Relaxed surfaces of In2Tl3O10H5 (Pmn21)

Miller indices refer to the conventional cell with roughly a = 3.4 Å, b = 23.3 Å, c = 5.4 Å. A slab's termination, or an adsorbate's site, needn't be the most stable one. Unless it was free, the lattice is the bulk crystal's, which may come from another functional.

A (010) slab (10 H, 4 In, 20 O and 6 Tl atoms), relaxed in r2SCAN+rVV10 with the first 30 atoms held:
40
Lattice="3.3697 0 0 0 5.4076 0 0 0 39.5705" pbc="T T F"
Tl 1.685 2.696 11.597
H 1.685 5.276 12.005
O 1.685 4.701 12.844
O 0 1.913 12.991
H 0 2.57 13.779
In 0 0.001 14.151
O 0 3.465 15.039
O 1.685 0.761 15.261
In 1.685 2.705 16.15
H 1.685 5.273 16.521
O 1.685 4.616 17.309
O 0 1.998 17.456
H 0 2.572 18.295
Tl 0 5.399 18.703
O 0 3.376 19.635
O 1.685 0.674 19.942
Tl 1.685 2.698 20.872
H 1.685 5.279 21.293
O 1.685 4.674 22.111
O 0 1.976 22.283
H 0 2.581 23.1
Tl 0 5.398 23.516
O 0 3.387 24.473
O 1.685 0.765 24.715
In 1.685 2.701 25.605
H 1.685 5.261 25.948
O 1.685 4.633 26.758
O 0 1.93 26.906
H 0 2.558 27.715
In 0 5.405 28.059
H 1.685 0.586 7.419
O 1.685 5.202 7.972
Tl 0 5.323 9.501
O 0 3.308 10.324
O 1.685 0.653 10.688
O 0 3.466 28.944
O 1.685 0.66 29.187
Tl 1.685 2.621 30.086
O 0 2.456 31.611
H 0 3.233 32.184

A (150) slab (40 H, 16 In, 80 O and 24 Tl atoms), relaxed in r2SCAN+rVV10:
160
Lattice="5.4076 0 0 0 28.805 0 0 0 24.0017" pbc="T T F"
O 1.891 0.231 7.147
O 0.584 14.706 7.195
O 1.935 17.526 7.199
O 0.662 3.329 7.251
O 1.868 6.112 7.34
O 1.981 11.593 7.281
O 0.719 20.573 7.336
O 1.82 23.219 7.421
O 0.689 26.173 7.378
H 2.562 0.872 7.486
O 0.951 8.878 7.453
H 2.584 12.329 7.542
H 2.578 18.147 7.628
H 2.518 23.891 7.637
H 2.568 6.744 7.652
H 0.307 9.604 7.66
Tl 2.5 15.553 7.823
Tl 2.58 27.031 7.829
Tl 0.099 1.387 7.91
Tl 2.569 4.105 7.907
Tl 0.062 12.814 7.91
H 5.186 15.9 7.884
H 5.232 27.313 7.873
H 5.248 4.355 8.001
Tl 0.058 18.703 7.987
H 5.178 21.583 7.983
In 2.784 9.85 8.099
In 2.527 21.329 8.066
In 0.078 24.332 8.097
In 0.114 7.087 8.186
O 4.605 28.048 8.285
O 3.431 2.151 8.379
O 4.674 10.795 8.402
O 3.371 13.673 8.366
O 4.634 16.626 8.354
O 3.51 25.069 8.376
O 4.683 5.062 8.519
O 3.583 7.889 8.51
O 3.37 19.446 8.542
O 4.559 22.263 8.468
O 0.696 1.237 10.033
O 1.922 4.103 10.123
O 0.837 6.932 10.144
O 2.049 9.728 10.131
O 0.7 12.78 10.061
O 1.911 15.621 10.072
O 0.744 18.572 10.104
O 1.878 21.331 10.147
O 0.679 24.166 10.106
O 1.963 27.072 10.061
Tl 2.747 1.964 10.518
Tl 2.732 13.489 10.499
H 2.513 16.295 10.539
Tl 2.727 24.947 10.504
H 2.576 4.75 10.57
In 2.783 7.705 10.579
H 2.6 10.448 10.648
Tl 5.382 10.789 10.597
In 2.692 19.284 10.587
H 2.515 22.012 10.611
H 2.556 27.737 10.558
Tl 5.371 28.056 10.622
In 0.011 5.047 10.74
Tl 5.334 16.61 10.658
In 5.344 22.261 10.698
H 5.323 2.349 10.812
H 5.295 13.859 10.812
H 5.256 19.581 10.813
H 5.293 25.306 10.828
H 5.336 8.025 10.863
O 3.497 5.811 11.24
O 3.427 23 11.21
O 4.665 25.99 11.242
O 3.397 0.034 11.257
O 4.738 3.031 11.287
O 4.663 8.67 11.258
O 3.385 11.528 11.254
O 4.658 14.517 11.266
O 3.359 17.393 11.268
O 4.619 20.245 11.272
O 1.959 2.171 12.744
O 2.034 7.809 12.715
O 0.693 10.807 12.745
O 1.915 19.401 12.73
O 0.655 22.252 12.733
O 1.954 25.128 12.736
O 0.682 28.118 12.748
O 0.793 5.03 12.762
O 1.961 13.656 12.759
O 0.723 16.646 12.792
H 2.632 2.816 13.139
H 2.619 8.492 13.19
H 2.589 14.339 13.174
H 2.552 20.065 13.189
H 2.591 25.787 13.19
In 2.715 5.794 13.262
In 2.641 17.384 13.304
Tl 2.631 23.036 13.343
Tl 2.678 0.052 13.405
H 5.303 0.393 13.353
In 0.08 3.136 13.423
H 5.28 6.091 13.432
Tl 2.667 11.589 13.379
H 5.26 11.909 13.444
H 5.218 17.634 13.391
In 5.396 20.362 13.415
Tl 0.043 8.877 13.484
Tl 0.023 14.699 13.497
H 5.217 23.351 13.463
Tl 0.028 26.156 13.503
O 4.753 1.112 13.871
O 3.541 3.909 13.858
O 4.625 6.738 13.879
O 4.667 12.573 13.94
O 3.382 15.48 13.896
O 4.582 18.315 13.855
O 3.448 21.074 13.898
O 4.615 24.025 13.93
O 3.404 26.866 13.94
O 3.4 9.604 13.968
O 0.879 2.951 15.492
O 1.979 5.778 15.482
O 1.855 17.383 15.533
O 0.666 20.2 15.459
O 1.97 0.045 15.599
O 0.727 8.69 15.622
O 0.806 14.577 15.625
O 1.93 23.019 15.648
O 0.667 25.972 15.636
O 1.901 11.598 15.717
In 2.818 3.754 15.816
In 0.08 0.991 15.902
In 2.781 15.314 15.905
In 5.231 18.317 15.935
H 2.544 6.486 16.001
H 2.474 18.063 16.019
Tl 2.762 20.943 16.015
Tl 5.272 6.736 16.094
Tl 2.802 9.454 16.092
H 2.528 12.332 16.129
H 2.482 23.746 16.118
Tl 2.766 26.832 16.092
Tl 5.284 12.615 16.172
Tl 5.204 24.093 16.179
H 3.01 1.236 16.342
H 5.272 4.097 16.349
H 5.222 15.754 16.365
H 5.282 21.499 16.373
O 3.655 1.962 16.549
H 5.265 9.968 16.516
H 5.288 27.317 16.459
O 3.393 13.473 16.624
O 4.523 16.427 16.58
O 4.572 4.729 16.662
O 3.423 19.072 16.666
O 4.685 28.053 16.721
O 3.366 7.511 16.751
O 4.639 22.12 16.803
O 3.288 24.939 16.806
O 4.595 10.609 16.855

A (001) slab (20 H, 8 In, 40 O and 12 Tl atoms), relaxed in r2SCAN+rVV10 with the first 40 atoms held:
80
Lattice="3.3697 0 0 0 23.3635 0 0 0 24.0672" pbc="T T F"
O 0 2.159 9.904
O 0 11.608 9.921
O 0 6.961 9.961
O 0 16.23 9.967
O 0 21.058 9.989
H 0 10.798 10.549
H 0 1.371 10.561
H 0 6.143 10.566
H 0 15.413 10.573
H 0 20.218 10.563
Tl 1.685 3.553 10.687
Tl 1.685 8.366 10.685
In 1.685 12.909 10.692
Tl 1.685 17.642 10.689
In 1.685 22.364 10.696
O 0 4.792 11.369
O 0 14.04 11.378
O 0 18.879 11.367
O 0 0.111 11.456
O 0 9.565 11.46
O 1.685 11.756 12.624
O 1.685 21.205 12.608
O 1.685 2.306 12.693
O 1.685 7.133 12.671
O 1.685 16.403 12.665
H 1.685 3.145 13.267
H 1.685 7.95 13.276
H 1.685 12.565 13.252
H 1.685 17.22 13.27
H 1.685 21.993 13.265
In 0 0.999 13.4
Tl 0 5.722 13.393
In 0 10.455 13.396
Tl 0 14.997 13.389
Tl 0 19.811 13.39
O 1.685 4.485 14.071
O 1.685 9.323 14.082
O 1.685 18.572 14.073
O 1.685 13.799 14.163
O 1.685 23.252 14.16
O 1.685 6.876 7.129
O 1.685 16.117 7.085
O 1.685 2.002 7.169
O 1.685 11.47 7.184
O 1.685 20.943 7.155
H 1.685 2.936 7.501
H 1.685 17.008 7.534
H 1.685 7.747 7.615
H 1.685 12.376 7.587
H 1.685 21.79 7.685
Tl 0 5.724 8.039
In 0 1.021 8.103
In 0 10.452 8.089
Tl 0 15.026 8.058
Tl 0 19.787 8.058
O 1.685 4.377 8.512
O 1.685 18.435 8.517
O 1.685 9.195 8.566
O 1.685 13.729 8.655
O 1.685 23.161 8.678
O 0 2.075 15.358
O 0 11.527 15.368
O 0 6.83 15.474
O 0 16.114 15.471
O 0 20.93 15.485
H 0 1.236 16.015
H 0 10.7 15.984
Tl 1.685 3.55 16.125
H 0 6 16.076
Tl 1.685 8.358 16.127
In 1.685 12.963 16.099
H 0 15.269 16.08
Tl 1.685 17.631 16.146
H 0 20.081 16.057
In 1.685 22.396 16.09
O 0 13.9 16.806
O 0 18.695 16.847
O 0 23.357 16.787
O 0 4.597 16.854
O 0 9.409 16.854

A (011) slab (20 H, 8 In, 40 O and 12 Tl atoms), relaxed in r2SCAN+rVV10 with the first 32 atoms held:
80
Lattice="3.3697 0 0 0 23.9811 0 0 0 25.8171" pbc="T T F"
O 0 2.535 10.894
Tl 1.685 4.069 11.342
O 1.685 19.465 11.255
O 1.685 12.498 11.38
Tl 0 15.828 11.395
H 0 1.915 11.712
O 0 5.43 11.728
H 1.685 13.428 11.81
O 0 22.185 11.983
In 0 11.404 12.425
O 1.685 14.835 12.419
In 1.685 23.617 12.378
O 1.685 8.005 12.468
H 0 21.497 12.732
O 0 0.889 12.868
H 1.685 8.937 12.874
O 0 17.477 13.051
O 1.685 10.457 13.349
Tl 1.685 19.015 13.436
Tl 0 6.792 13.49
O 1.685 3.307 13.578
H 0 16.818 13.825
O 0 20.373 13.818
H 1.685 4.254 13.948
O 0 12.963 14.048
O 1.685 5.74 14.429
In 1.685 14.405 14.506
O 1.685 22.919 14.502
In 0 2.193 14.561
H 0 12.316 14.842
O 0 15.662 14.919
H 1.685 23.835 14.964
H 1.685 7.151 6.58
O 1.685 6.25 6.925
O 0 16.375 7.541
O 1.685 1.752 8.213
Tl 0 5.525 8.233
H 0 15.664 8.226
Tl 1.685 17.74 8.194
H 1.685 2.728 8.314
O 0 19.05 8.435
O 0 11.997 8.631
O 1.685 4.417 9.048
H 0 11.202 9.21
O 1.685 21.593 9.236
In 1.685 13.208 9.321
In 0 1.007 9.376
O 0 14.489 9.548
H 1.685 22.48 9.667
O 0 7.235 9.812
Tl 0 20.483 10.193
O 1.685 0.084 10.278
Tl 1.685 8.748 10.385
O 1.685 17.028 10.424
H 0 6.575 10.603
O 0 10.102 10.583
H 1.685 17.986 10.817
O 0 8.309 15.22
Tl 1.685 9.758 15.507
O 1.685 1.271 15.567
Tl 0 21.635 15.6
O 1.685 18.399 15.772
O 0 11.118 15.957
O 0 3.693 16.198
H 1.685 19.311 16.207
Tl 1.685 5.11 16.524
H 0 7.145 16.58
O 1.685 13.707 16.597
Tl 0 17.013 16.699
O 1.685 20.936 16.708
H 1.685 14.613 17.059
O 0 6.387 17.226
H 0 2.769 17.507
In 1.685 0.842 17.6
O 1.685 16.143 17.64
In 0 12.427 17.65
O 0 23.445 17.709
H 0 22.559 18.095
O 0 2.017 18.178
O 1.685 11.864 18.616
